Relaxed structures from a DFT study of an adlayer of tmeda on Co/Si-terminated CoSi(100)

They can include metastable forms and reference structures, such as a clean host or a free molecule. Learned potentials proposed many of the starting structures, and made any amorphous part.

A slab (C6Co48H16N2Si48), relaxed in rev-vdW-DF2 with the first 48 atoms held:
120
Lattice="12.4992 0 0 -3.1248 9.3744 0 0 0 27.5" pbc="T T F"
Co 0 2.219 6
Co 6.25 2.219 6
Co 3.125 5.344 6
Co 9.374 5.344 6
Co 0 8.469 6
Co 6.25 8.469 6
Si 0.983 0 6.055
Si 7.232 0 6.055
Si 4.107 3.125 6.055
Si 10.357 3.125 6.055
Si 0.983 6.25 6.055
Si 7.232 6.25 6.055
Si 4.687 0.58 6.874
Si 10.937 0.58 6.874
Co 2.468 1.562 6.929
Co 8.718 1.562 6.929
Si 1.562 3.704 6.874
Si 7.812 3.704 6.874
Co -0.657 4.687 6.929
Co 5.593 4.687 6.929
Si -1.562 6.829 6.874
Si 4.687 6.829 6.874
Co 2.468 7.812 6.929
Co 8.718 7.812 6.929
Co 4.687 2.468 8.21
Co 10.937 2.468 8.21
Co 1.562 5.593 8.21
Co 7.812 5.593 8.21
Co -1.562 8.718 8.21
Co 4.687 8.718 8.21
Si 0.58 1.562 8.264
Si 6.829 1.562 8.264
Si 3.704 4.687 8.264
Si 9.954 4.687 8.264
Si 0.58 7.812 8.264
Si 6.829 7.812 8.264
Co 5.344 0 9.138
Co 11.594 0 9.138
Si 3.125 0.983 9.084
Si 9.374 0.983 9.084
Co 2.219 3.125 9.138
Co 8.469 3.125 9.138
Si 0 4.107 9.084
Si 6.25 4.107 9.084
Co -0.906 6.25 9.138
Co 5.344 6.25 9.138
Si 3.125 7.232 9.084
Si 9.374 7.232 9.084
Co 0.012 2.217 10.427
Co 6.269 2.21 10.422
Co 9.385 5.34 10.428
Co 3.135 5.352 10.434
Co 0.019 8.47 10.432
Co 6.265 8.461 10.424
Si 4.113 3.135 10.468
Si 10.357 3.122 10.492
Si 7.233 6.247 10.494
Si 0.987 6.253 10.501
Si -2.143 9.368 10.486
Si 4.117 9.368 10.485
Si 4.728 0.569 11.3
Si 10.944 0.566 11.304
Co 8.742 1.532 11.309
Co 2.466 1.568 11.297
Si 1.583 3.693 11.336
Si 7.816 3.691 11.302
Co -0.641 4.663 11.306
Co 5.605 4.659 11.305
Si -1.558 6.814 11.307
Si 4.698 6.814 11.309
Co 8.736 7.783 11.316
Co 2.474 7.816 11.362
Co 4.727 2.482 12.568
Co 10.983 2.492 12.617
Co 1.601 5.594 12.63
Co 7.85 5.606 12.611
Co -1.524 8.729 12.607
Co 4.732 8.731 12.603
Si 0.597 1.54 12.818
Si 6.838 1.52 12.799
Si 3.717 4.625 12.841
Si 9.971 4.668 12.847
Si 6.853 7.785 12.85
Si 0.616 7.763 12.852
Si 3.209 0.891 13.319
Co 8.444 3.059 13.408
Si 0.072 4.076 13.442
Co -0.921 6.196 13.425
Co 5.324 6.184 13.416
Co 8.46 9.32 13.413
Si 9.473 0.94 13.472
Si 6.336 4.065 13.466
Si 3.225 7.177 13.482
Si 9.464 7.19 13.489
Co 2.235 2.959 13.582
Co 2.188 9.305 13.583
H 4.904 2.355 15.278
N 5.312 0.337 15.694
H 2.673 0.697 15.727
H 7.17 1.366 15.658
N 2.351 2.767 15.743
H 4.172 8.97 15.816
H 0.51 1.709 15.857
H 3.932 4.186 15.91
H 0.372 3.482 16.021
H 2.29 4.854 16.003
C 6.726 0.478 16.129
C 4.635 1.633 16.064
H 0.605 8.32 16.066
C 3.112 1.569 16.237
C 0.978 2.606 16.286
C 2.924 4.011 16.308
H 2.248 7.692 16.285
C 1.606 8.569 16.442
H 5.082 1.98 17.014
H 6.773 0.591 17.23
H 2.882 1.449 17.315
H 1.014 2.512 17.389
H 2.962 3.955 17.414
H 1.559 8.795 17.525

A slab (C6Co48H16N2Si48), relaxed in rev-vdW-DF2 with the first 48 atoms held:
120
Lattice="12.4992 0 0 -3.1248 9.3744 0 0 0 27.5" pbc="T T F"
Co 0 2.219 6
Co 6.25 2.219 6
Co 3.125 5.344 6
Co 9.374 5.344 6
Co 0 8.469 6
Co 6.25 8.469 6
Si 0.983 0 6.055
Si 7.232 0 6.055
Si 4.107 3.125 6.055
Si 10.357 3.125 6.055
Si 0.983 6.25 6.055
Si 7.232 6.25 6.055
Si 4.687 0.58 6.874
Si 10.937 0.58 6.874
Co 2.468 1.562 6.929
Co 8.718 1.562 6.929
Si 1.562 3.704 6.874
Si 7.812 3.704 6.874
Co -0.657 4.687 6.929
Co 5.593 4.687 6.929
Si -1.562 6.829 6.874
Si 4.687 6.829 6.874
Co 2.468 7.812 6.929
Co 8.718 7.812 6.929
Co 4.687 2.468 8.21
Co 10.937 2.468 8.21
Co 1.562 5.593 8.21
Co 7.812 5.593 8.21
Co -1.562 8.718 8.21
Co 4.687 8.718 8.21
Si 0.58 1.562 8.264
Si 6.829 1.562 8.264
Si 3.704 4.687 8.264
Si 9.954 4.687 8.264
Si 0.58 7.812 8.264
Si 6.829 7.812 8.264
Co 5.344 0 9.138
Co 11.594 0 9.138
Si 3.125 0.983 9.084
Si 9.374 0.983 9.084
Co 2.219 3.125 9.138
Co 8.469 3.125 9.138
Si 0 4.107 9.084
Si 6.25 4.107 9.084
Co -0.906 6.25 9.138
Co 5.344 6.25 9.138
Si 3.125 7.232 9.084
Si 9.374 7.232 9.084
Co 0.008 2.231 10.428
Co 6.264 2.208 10.43
Co 9.39 5.34 10.431
Co 3.147 5.35 10.422
Co 0.014 8.458 10.429
Co 6.264 8.466 10.424
Si 7.237 0.001 10.489
Si 4.114 3.12 10.485
Si 10.355 3.131 10.502
Si 7.237 6.242 10.493
Si 0.989 6.253 10.481
Si -2.145 9.371 10.479
Si 4.711 0.553 11.331
Si 10.938 0.575 11.306
Co 2.472 1.54 11.281
Co 8.732 1.533 11.321
Si 1.579 3.701 11.289
Si 7.819 3.684 11.31
Co -0.654 4.698 11.346
Co 5.616 4.651 11.311
Si -1.549 6.814 11.337
Si 4.716 6.818 11.291
Co 2.483 7.806 11.329
Co 8.732 7.789 11.303
Co 4.723 2.462 12.6
Co 10.972 2.492 12.62
Co 1.618 5.607 12.589
Co 7.868 5.608 12.616
Co -1.53 8.739 12.599
Co 4.736 8.732 12.607
Si 0.604 1.551 12.843
Si 0.577 7.758 12.779
Si 6.828 1.489 12.858
Si 3.752 4.652 12.856
Si 9.986 4.667 12.873
Si 6.863 7.801 12.851
Si 3.164 0.951 13.394
Co 2.217 3.078 13.394
Co 8.443 3.06 13.421
Si 0.115 4.05 13.43
Co 5.359 6.188 13.393
Si 3.252 7.14 13.414
Si 9.444 7.21 13.443
Co 8.461 9.33 13.413
Si 9.466 0.943 13.489
Si 6.344 4.057 13.477
Co -0.899 6.175 13.606
Co 2.176 9.207 13.588
H 1.436 6.64 15.398
H -0.061 8.974 15.558
N 2.013 9.199 15.732
H 4.221 1.748 15.783
H 6 1.758 15.838
N -0.612 6.406 15.796
H -1.864 8.127 15.99
H 0.277 4.491 16.058
H 10.988 4.503 16.084
C 0.718 7.022 16.14
H 3.27 7.516 16.139
H 4.094 9.085 16.073
C 5.101 1.237 16.194
C 0.738 8.556 16.188
H 9.851 6.568 16.307
C -0.609 5.045 16.396
C -1.722 7.141 16.447
C 3.18 8.576 16.407
H 1.02 6.635 17.132
H 0.547 8.887 17.227
H 5.066 1.27 17.3
H -0.583 5.12 17.501
H -1.532 7.25 17.533
H 3.082 8.673 17.505

A slab (C12Co48H32N4Si48), relaxed in rev-vdW-DF2 with the first 48 atoms held:
144
Lattice="12.4992 0 0 -3.1248 9.3744 0 0 0 27.5" pbc="T T F"
Co 0 2.219 6
Co 6.25 2.219 6
Co 3.125 5.344 6
Co 9.374 5.344 6
Co 0 8.469 6
Co 6.25 8.469 6
Si 0.983 0 6.055
Si 7.232 0 6.055
Si 4.107 3.125 6.055
Si 10.357 3.125 6.055
Si 0.983 6.25 6.055
Si 7.232 6.25 6.055
Si 4.687 0.58 6.874
Si 10.937 0.58 6.874
Co 2.468 1.562 6.929
Co 8.718 1.562 6.929
Si 1.562 3.704 6.874
Si 7.812 3.704 6.874
Co -0.657 4.687 6.929
Co 5.593 4.687 6.929
Si -1.562 6.829 6.874
Si 4.687 6.829 6.874
Co 2.468 7.812 6.929
Co 8.718 7.812 6.929
Co 4.687 2.468 8.21
Co 10.937 2.468 8.21
Co 1.562 5.593 8.21
Co 7.812 5.593 8.21
Co -1.562 8.718 8.21
Co 4.687 8.718 8.21
Si 0.58 1.562 8.264
Si 6.829 1.562 8.264
Si 3.704 4.687 8.264
Si 9.954 4.687 8.264
Si 0.58 7.812 8.264
Si 6.829 7.812 8.264
Co 5.344 0 9.138
Co 11.594 0 9.138
Si 3.125 0.983 9.084
Si 9.374 0.983 9.084
Co 2.219 3.125 9.138
Co 8.469 3.125 9.138
Si 0 4.107 9.084
Si 6.25 4.107 9.084
Co -0.906 6.25 9.138
Co 5.344 6.25 9.138
Si 3.125 7.232 9.084
Si 9.374 7.232 9.084
Co 0.024 2.212 10.426
Co 6.273 2.212 10.426
Co 3.136 5.345 10.434
Co 9.386 5.345 10.434
Co 0.018 8.468 10.43
Co 6.268 8.468 10.43
Si 0.987 0 10.484
Si 7.237 0 10.484
Si 4.117 3.122 10.471
Si 10.366 3.122 10.471
Si 0.987 6.249 10.492
Si 7.237 6.249 10.492
Si 4.725 0.565 11.311
Si 10.975 0.565 11.311
Co 2.467 1.569 11.306
Co 8.717 1.569 11.306
Si 1.582 3.687 11.337
Si 7.831 3.687 11.337
Co -0.635 4.653 11.297
Co 5.614 4.654 11.297
Si -1.551 6.816 11.296
Si 4.698 6.816 11.296
Co 2.474 7.812 11.35
Co 8.723 7.812 11.35
Co 4.745 2.469 12.584
Co 10.995 2.469 12.584
Co 1.592 5.597 12.618
Co 7.842 5.597 12.618
Co -1.54 8.729 12.607
Co 4.71 8.729 12.607
Si 3.721 4.639 12.793
Si 9.97 4.639 12.793
Si 0.589 7.759 12.819
Si 6.839 7.759 12.819
Si 0.594 1.517 12.867
Si 6.844 1.517 12.867
Si 3.178 0.913 13.34
Si 9.428 0.913 13.339
Si 0.085 4.058 13.437
Si 6.334 4.058 13.437
Co -0.926 6.179 13.407
Co 5.324 6.179 13.407
Si 9.467 7.15 13.46
Si 3.217 7.15 13.46
Co 2.259 3.022 13.575
Co 8.509 3.022 13.575
Co 2.147 9.266 13.582
Co 8.396 9.266 13.581
H 5.104 2.141 15.323
H 11.354 2.14 15.323
N 5.069 0.086 15.739
N 11.32 0.085 15.738
H 4.637 4.1 15.688
H 10.887 4.099 15.689
H 0.871 0.512 15.796
H 7.12 0.513 15.797
H 2.596 1.04 15.848
H 8.846 1.039 15.848
N 2.744 3.123 15.815
N 8.994 3.122 15.816
H 0.045 8.487 15.836
H 6.295 8.486 15.836
H 3.248 5.162 15.902
H 9.498 5.161 15.903
H -2.647 8.18 16.045
H 3.601 8.18 16.046
C 4.704 1.5 16.123
C 10.955 1.499 16.123
H 1.084 4.386 16.124
H 7.333 4.384 16.125
H 1.446 7.456 16.116
H 7.697 7.455 16.116
H 0.732 2.646 16.23
H 6.982 2.644 16.23
C 3.675 4.197 16.206
C 9.925 4.196 16.207
C 3.215 1.8 16.335
C 9.465 1.798 16.335
C 1.03 8.452 16.319
C 7.28 8.451 16.319
C -2.955 9.205 16.285
C 3.293 9.206 16.286
C 1.461 3.418 16.481
C 7.711 3.417 16.482
H 5.233 1.736 17.065
H 11.484 1.736 17.065
H 3.834 4.195 17.306
H 10.084 4.193 17.307
H 2.993 1.758 17.423
H 9.243 1.756 17.423
H 0.927 8.592 17.414
H 7.178 8.591 17.414
H -2.936 9.362 17.384
H 3.312 9.362 17.385
H 1.592 3.455 17.584
H 7.842 3.453 17.585

A slab (C12Co48H32N4Si48), relaxed in rev-vdW-DF2 with the first 48 atoms held:
144
Lattice="12.4992 0 0 -3.1248 9.3744 0 0 0 27.5" pbc="T T F"
Co 0 2.219 6
Co 6.25 2.219 6
Co 3.125 5.344 6
Co 9.374 5.344 6
Co 0 8.469 6
Co 6.25 8.469 6
Si 0.983 0 6.055
Si 7.232 0 6.055
Si 4.107 3.125 6.055
Si 10.357 3.125 6.055
Si 0.983 6.25 6.055
Si 7.232 6.25 6.055
Si 4.687 0.58 6.874
Si 10.937 0.58 6.874
Co 2.468 1.562 6.929
Co 8.718 1.562 6.929
Si 1.562 3.704 6.874
Si 7.812 3.704 6.874
Co -0.657 4.687 6.929
Co 5.593 4.687 6.929
Si -1.562 6.829 6.874
Si 4.687 6.829 6.874
Co 2.468 7.812 6.929
Co 8.718 7.812 6.929
Co 4.687 2.468 8.21
Co 10.937 2.468 8.21
Co 1.562 5.593 8.21
Co 7.812 5.593 8.21
Co -1.562 8.718 8.21
Co 4.687 8.718 8.21
Si 0.58 1.562 8.264
Si 6.829 1.562 8.264
Si 3.704 4.687 8.264
Si 9.954 4.687 8.264
Si 0.58 7.812 8.264
Si 6.829 7.812 8.264
Co 5.344 0 9.138
Co 11.594 0 9.138
Si 3.125 0.983 9.084
Si 9.374 0.983 9.084
Co 2.219 3.125 9.138
Co 8.469 3.125 9.138
Si 0 4.107 9.084
Si 6.25 4.107 9.084
Co -0.906 6.25 9.138
Co 5.344 6.25 9.138
Si 3.125 7.232 9.084
Si 9.374 7.232 9.084
Co 0.016 2.215 10.425
Co 6.273 2.216 10.427
Co 3.138 5.345 10.435
Co 9.38 5.334 10.434
Co 0.012 8.467 10.434
Co 6.264 8.469 10.425
Si 7.24 0.006 10.485
Si 4.116 3.128 10.473
Si 10.358 3.124 10.483
Si 0.987 6.244 10.496
Si 7.234 6.244 10.487
Si -2.146 9.364 10.497
Si 4.735 0.562 11.3
Si 10.945 0.585 11.275
Co 2.467 1.56 11.3
Co 8.717 1.576 11.329
Si 1.589 3.684 11.336
Co -0.632 4.651 11.296
Co 5.61 4.659 11.305
Si -1.56 6.81 11.295
Si 4.699 6.816 11.3
Co 2.475 7.805 11.348
Co 8.734 7.779 11.314
Si 7.82 3.691 11.35
Co 4.74 2.466 12.579
Co 10.988 2.5 12.609
Co 1.604 5.585 12.626
Co 7.838 5.619 12.618
Co -1.545 8.707 12.634
Co 4.712 8.736 12.599
Si 3.731 4.627 12.841
Si 9.95 4.657 12.792
Si 0.598 7.744 12.824
Si 6.838 7.79 12.802
Si 0.608 1.548 12.856
Si 6.846 1.524 12.861
Si 3.201 0.877 13.311
Co 8.447 9.345 13.349
Si 9.452 0.932 13.407
Si 0.084 4.063 13.438
Co -0.919 6.174 13.394
Co 5.328 6.193 13.422
Si 6.304 4.075 13.461
Si 3.229 7.146 13.456
Si 9.454 7.168 13.524
Co 2.264 2.966 13.569
Co 8.447 3.063 13.609
Co 2.172 9.257 13.561
H 5.049 2.141 15.356
H 10.257 4.906 15.403
H 7.67 5.661 15.431
H 7.246 0.67 15.624
H 8.406 9.177 15.649
N 5.218 0.068 15.688
H 2.653 0.696 15.697
H 10.753 2.483 15.714
H 7.089 7.96 15.688
N 2.5 2.772 15.776
N 9.042 7.167 15.802
H 0.585 1.885 15.93
N 8.868 3.411 15.906
H 4.197 4.05 15.862
H 0.34 8.249 15.864
H 3.869 8.326 15.935
H 2.63 4.855 16.021
C 4.685 1.418 16.103
H 0.606 3.664 16.075
H -1.407 6.764 16.125
H 1.861 7.398 16.121
C 8.069 8.225 16.108
H 9.433 1.392 16.194
C 3.155 1.507 16.245
C 9.482 4.734 16.171
C 8.462 5.864 16.174
H -1.88 8.476 16.169
C 3.49 9.33 16.167
C 9.851 2.397 16.335
C 1.136 2.741 16.348
C 3.198 3.959 16.309
C 1.331 8.34 16.318
H 6.861 3.925 16.382
C -2.185 7.463 16.466
H 7.312 2.239 16.686
C 7.663 3.267 16.742
H 5.133 1.67 17.083
H 9.994 4.692 17.158
H 7.989 5.958 17.173
H 7.979 8.361 17.206
H 6.667 0.134 17.262
H 2.898 1.374 17.318
H 10.112 2.54 17.407
H 3.278 3.908 17.416
H 1.245 8.492 17.414
H 1.178 2.653 17.454
H -2.289 7.416 17.569
H 7.89 3.505 17.804

A slab (C12Co48H32N4Si48), relaxed in rev-vdW-DF2 with the first 48 atoms held:
144
Lattice="12.4992 0 0 -3.1248 9.3744 0 0 0 27.5" pbc="T T F"
Co 0 2.219 6
Co 6.25 2.219 6
Co 3.125 5.344 6
Co 9.374 5.344 6
Co 0 8.469 6
Co 6.25 8.469 6
Si 0.983 0 6.055
Si 7.232 0 6.055
Si 4.107 3.125 6.055
Si 10.357 3.125 6.055
Si 0.983 6.25 6.055
Si 7.232 6.25 6.055
Si 4.687 0.58 6.874
Si 10.937 0.58 6.874
Co 2.468 1.562 6.929
Co 8.718 1.562 6.929
Si 1.562 3.704 6.874
Si 7.812 3.704 6.874
Co -0.657 4.687 6.929
Co 5.593 4.687 6.929
Si -1.562 6.829 6.874
Si 4.687 6.829 6.874
Co 2.468 7.812 6.929
Co 8.718 7.812 6.929
Co 4.687 2.468 8.21
Co 10.937 2.468 8.21
Co 1.562 5.593 8.21
Co 7.812 5.593 8.21
Co -1.562 8.718 8.21
Co 4.687 8.718 8.21
Si 0.58 1.562 8.264
Si 6.829 1.562 8.264
Si 3.704 4.687 8.264
Si 9.954 4.687 8.264
Si 0.58 7.812 8.264
Si 6.829 7.812 8.264
Co 5.344 0 9.138
Co 11.594 0 9.138
Si 3.125 0.983 9.084
Si 9.374 0.983 9.084
Co 2.219 3.125 9.138
Co 8.469 3.125 9.138
Si 0 4.107 9.084
Si 6.25 4.107 9.084
Co -0.906 6.25 9.138
Co 5.344 6.25 9.138
Si 3.125 7.232 9.084
Si 9.374 7.232 9.084
Co 0.012 2.211 10.432
Co 6.262 2.211 10.432
Co 3.131 5.349 10.433
Co 9.381 5.349 10.433
Co 0.02 8.467 10.425
Co 6.269 8.467 10.425
Si 4.11 3.122 10.486
Si 10.36 3.122 10.486
Si 0.98 6.251 10.509
Si 7.23 6.251 10.509
Si -2.138 9.373 10.483
Si 4.112 9.373 10.483
Si 4.708 0.566 11.339
Si 10.958 0.566 11.339
Co 2.492 1.532 11.293
Co 8.742 1.532 11.293
Si 1.566 3.694 11.295
Si 7.816 3.694 11.295
Co -0.638 4.653 11.313
Co 5.611 4.653 11.313
Si -1.545 6.831 11.275
Si 4.705 6.831 11.275
Co 2.467 7.819 11.338
Co 8.717 7.819 11.338
Co 4.728 2.489 12.61
Co 10.978 2.489 12.61
Co 1.581 5.589 12.644
Co 7.83 5.589 12.644
Co -1.501 8.739 12.602
Co 4.749 8.739 12.602
Si 0.596 1.535 12.801
Si 6.845 1.535 12.801
Si 3.726 4.657 12.812
Si 9.976 4.657 12.812
Si 0.626 7.801 12.903
Si 6.876 7.801 12.902
Si 3.196 0.949 13.432
Si 9.446 0.949 13.432
Co 2.22 3.062 13.394
Co 8.469 3.062 13.394
Co -0.914 6.208 13.351
Co 5.336 6.208 13.351
Si 3.218 7.161 13.396
Si 9.468 7.161 13.396
Si 0.088 4.029 13.525
Si 6.338 4.029 13.525
Co 2.236 9.295 13.595
Co 8.486 9.295 13.595
H 4.513 2.451 15.393
H 10.762 2.451 15.393
H 0.838 1.609 15.469
H 7.088 1.609 15.469
H 4.019 4.783 15.716
H 10.268 4.783 15.715
H -1.806 8.579 15.738
H 4.443 8.579 15.738
N 5.658 0.121 15.804
N 11.908 0.121 15.804
N -0.322 3.901 15.838
N 5.929 3.901 15.837
H -0.867 5.939 15.756
H 5.383 5.939 15.756
H 1.717 3.409 16.13
H 7.967 3.409 16.13
H 3.088 7.47 16.071
H 9.338 7.47 16.071
H 3.631 0.627 16.204
H 9.88 0.626 16.203
C 0.011 1.433 16.178
C 6.261 1.433 16.178
C 5.289 2.606 16.165
C 11.538 2.606 16.165
C -1.252 4.987 16.171
C 4.999 4.987 16.171
H 1.324 5.135 16.207
H 7.575 5.135 16.206
H 0.886 8.267 16.244
H 7.135 8.267 16.244
C -2.757 8.47 16.277
C 3.492 8.47 16.277
C 0.971 4.133 16.493
C 7.221 4.133 16.493
C 1.259 9.265 16.515
C 7.508 9.264 16.515
H 0.455 1.336 17.192
H 6.705 1.336 17.192
H 4.786 2.697 17.151
H 11.035 2.697 17.151
H -1.365 5.081 17.271
H 4.886 5.082 17.272
H -2.591 8.58 17.37
H 3.659 8.58 17.37
H 0.88 4.071 17.596
H 7.131 4.071 17.596
H 1.403 9.321 17.615
H 7.653 9.321 17.615

A slab (C12Co48H32N4Si48), relaxed in rev-vdW-DF2 with the first 48 atoms held:
144
Lattice="12.4992 0 0 -3.1248 9.3744 0 0 0 27.5" pbc="T T F"
Co 0 2.219 6
Co 6.25 2.219 6
Co 3.125 5.344 6
Co 9.374 5.344 6
Co 0 8.469 6
Co 6.25 8.469 6
Si 0.983 0 6.055
Si 7.232 0 6.055
Si 4.107 3.125 6.055
Si 10.357 3.125 6.055
Si 0.983 6.25 6.055
Si 7.232 6.25 6.055
Si 4.687 0.58 6.874
Si 10.937 0.58 6.874
Co 2.468 1.562 6.929
Co 8.718 1.562 6.929
Si 1.562 3.704 6.874
Si 7.812 3.704 6.874
Co -0.657 4.687 6.929
Co 5.593 4.687 6.929
Si -1.562 6.829 6.874
Si 4.687 6.829 6.874
Co 2.468 7.812 6.929
Co 8.718 7.812 6.929
Co 4.687 2.468 8.21
Co 10.937 2.468 8.21
Co 1.562 5.593 8.21
Co 7.812 5.593 8.21
Co -1.562 8.718 8.21
Co 4.687 8.718 8.21
Si 0.58 1.562 8.264
Si 6.829 1.562 8.264
Si 3.704 4.687 8.264
Si 9.954 4.687 8.264
Si 0.58 7.812 8.264
Si 6.829 7.812 8.264
Co 5.344 0 9.138
Co 11.594 0 9.138
Si 3.125 0.983 9.084
Si 9.374 0.983 9.084
Co 2.219 3.125 9.138
Co 8.469 3.125 9.138
Si 0 4.107 9.084
Si 6.25 4.107 9.084
Co -0.906 6.25 9.138
Co 5.344 6.25 9.138
Si 3.125 7.232 9.084
Si 9.374 7.232 9.084
Co 0.006 2.224 10.431
Co 6.258 2.228 10.433
Co 3.147 5.339 10.426
Co 9.393 5.343 10.424
Co 0.012 8.462 10.431
Co 6.261 8.46 10.43
Si 7.233 0 10.488
Si 4.109 3.124 10.511
Si 10.352 3.127 10.506
Si 0.986 6.247 10.48
Si 7.235 6.245 10.485
Si -2.141 9.372 10.485
Si 4.694 0.571 11.296
Si 10.932 0.569 11.294
Co 2.487 1.527 11.312
Co 8.729 1.532 11.311
Si 1.579 3.702 11.274
Si 7.826 3.699 11.289
Co -0.658 4.694 11.336
Si -1.543 6.816 11.337
Si 4.713 6.814 11.335
Co 2.489 7.781 11.286
Co 8.737 7.781 11.292
Co 5.602 4.688 11.355
Co 4.715 2.462 12.648
Co 10.954 2.464 12.633
Co 1.619 5.613 12.598
Co 7.874 5.611 12.602
Co -1.521 8.74 12.608
Co 4.728 8.736 12.607
Si 0.6 1.534 12.812
Si 0.593 7.783 12.799
Si 6.841 7.784 12.815
Si 6.863 1.535 12.862
Si 3.747 4.668 12.863
Si 9.999 4.673 12.894
Co 2.213 3.08 13.352
Co 8.467 3.082 13.377
Si 0.094 4.035 13.396
Si 3.187 7.198 13.415
Si 9.443 7.199 13.424
Co 2.222 9.308 13.387
Co 8.47 9.312 13.382
Si 3.222 0.904 13.524
Si 9.443 0.915 13.529
Si 6.36 4.038 13.451
Co -0.899 6.169 13.592
Co 5.358 6.162 13.587
H -1.726 8.731 15.385
H 0.821 7.803 15.473
H 4.413 8.182 15.541
H 7.16 8.29 15.484
H 0.984 1.721 15.734
N 2.855 0.763 15.837
H 11.366 1.05 15.85
H 2.389 2.821 15.778
H 1.207 5.365 15.775
N -0.66 6.364 15.805
N 5.409 6.357 15.764
N 9.3 0.688 15.887
H 10.355 2.509 15.934
H 4.37 4.52 15.909
H 3.335 5.97 15.93
H 7.532 6.273 15.88
H 7.188 0.76 15.996
H 4.872 0.186 16.109
H 8.015 2.318 16.124
H -0.199 4.319 16.093
C 1.971 1.881 16.187
H 4.559 1.927 16.183
H 6.701 4.741 16.165
H 10.127 5.213 16.214
H 9.834 6.964 16.18
C -0.014 7.656 16.179
C 5.173 7.764 16.218
C 6.421 8.643 16.23
C -0.95 8.862 16.161
C 10.46 1.48 16.31
C 0.245 5.302 16.3
C 4.284 5.548 16.287
C 8.064 1.261 16.431
C 6.655 5.821 16.358
C 4.163 0.944 16.478
C -1.954 6.189 16.497
H -1.454 8.967 17.144
H 0.422 7.548 17.195
H 4.743 7.729 17.241
H 6.906 8.596 17.227
H 1.866 1.972 17.288
H 10.557 1.476 17.414
H 0.4 5.411 17.394
H 4.292 5.549 17.398
H 8.035 1.192 17.537
H 6.673 5.999 17.454
H 4.082 0.889 17.582
H -1.822 6.234 17.598
